Relaxed surfaces of WRu2 (Cmcm)

Miller indices refer to the conventional cell with roughly a = 8.2 Å, b = 4.7 Å, c = 4.4 Å. A slab's termination, or an adsorbate's site, needn't be the most stable one. Unless it was free, the lattice is the bulk crystal's, which may come from another functional.

A (001) slab (8 Ru and 4 W atoms), relaxed in r2SCAN:
12
Lattice="4.7488 0 0 2.3744 4.1417 0 0 0 21.2848" pbc="T T F"
Ru 0.791 1.371 7.438
Ru 3.166 2.77 7.438
W 3.18 0 7.472
W 1.51 0 9.524
Ru 3.928 1.383 9.478
Ru 6.302 2.758 9.478
W 3.239 0 11.761
Ru 0.821 1.383 11.807
Ru 3.196 2.758 11.807
W 1.568 0 13.813
Ru 3.957 1.371 13.847
Ru 6.332 2.77 13.847

A (001) slab with CO added as an adsorbate (1 C, 1 O, 24 Ru and 12 W atoms), relaxed in r2SCAN with the first 18 atoms held:
38
Lattice="7.1231 4.1417 0 -7.1231 4.1417 0 0 0 21.2848" pbc="T T F"
Ru 0.791 1.371 6.188
Ru -1.583 2.77 6.188
Ru 3.166 2.77 6.188
W -3.943 4.142 6.222
W 0.806 4.142 6.222
W 5.555 4.142 6.222
Ru -1.583 5.513 6.188
Ru 3.166 5.513 6.188
Ru 0.791 6.912 6.188
Ru -0.821 1.383 8.228
Ru -3.196 2.758 8.228
Ru 1.553 2.758 8.228
Ru -3.196 5.525 8.228
Ru 1.553 5.525 8.228
Ru -0.821 6.9 8.228
W -5.614 4.142 8.274
W -0.865 4.142 8.274
W 3.884 4.142 8.274
Ru -1.545 2.752 10.547
Ru 3.198 2.761 10.55
W -3.875 4.14 10.504
W 0.874 4.147 10.505
W 5.619 4.132 10.511
Ru -1.55 5.531 10.546
Ru 0.816 1.386 10.559
Ru 3.2 5.531 10.56
Ru 0.831 6.901 10.553
W 3.961 4.146 12.549
Ru -3.196 2.803 12.592
Ru 1.613 2.783 12.591
W -5.567 4.139 12.551
W -0.798 4.136 12.554
Ru -3.161 5.521 12.584
Ru 1.585 5.517 12.582
Ru -0.803 6.89 12.589
Ru -0.778 1.42 12.754
C -0.923 1.226 14.625
O -1.017 1.103 15.768

A (001) slab with CO added as an adsorbate (1 C, 1 O, 24 Ru and 12 W atoms), relaxed in r2SCAN with the first 18 atoms held:
38
Lattice="7.1231 4.1417 0 -7.1231 4.1417 0 0 0 21.2848" pbc="T T F"
Ru 0.791 1.371 6.188
Ru -1.583 2.77 6.188
Ru 3.166 2.77 6.188
W -3.943 4.142 6.222
W 0.806 4.142 6.222
W 5.555 4.142 6.222
Ru -1.583 5.513 6.188
Ru 3.166 5.513 6.188
Ru 0.791 6.912 6.188
Ru -0.821 1.383 8.228
Ru -3.196 2.758 8.228
Ru 1.553 2.758 8.228
Ru -3.196 5.525 8.228
Ru 1.553 5.525 8.228
Ru -0.821 6.9 8.228
W -5.614 4.142 8.274
W -0.865 4.142 8.274
W 3.884 4.142 8.274
Ru 0.833 1.389 10.545
Ru 3.201 2.746 10.544
Ru -1.55 2.768 10.54
W 0.876 4.142 10.502
W 5.622 4.142 10.496
Ru -1.55 5.516 10.54
Ru 3.201 5.538 10.544
Ru 0.833 6.895 10.545
W -3.892 4.142 10.565
W 3.933 4.142 12.545
Ru -0.8 1.37 12.563
Ru 1.584 2.775 12.582
W -5.636 4.142 12.633
W -0.752 4.142 12.552
Ru 1.584 5.509 12.583
Ru -0.8 6.913 12.563
Ru -3.125 2.747 12.672
Ru -3.125 5.537 12.672
C -3.809 4.142 13.93
O -4.836 4.142 14.664
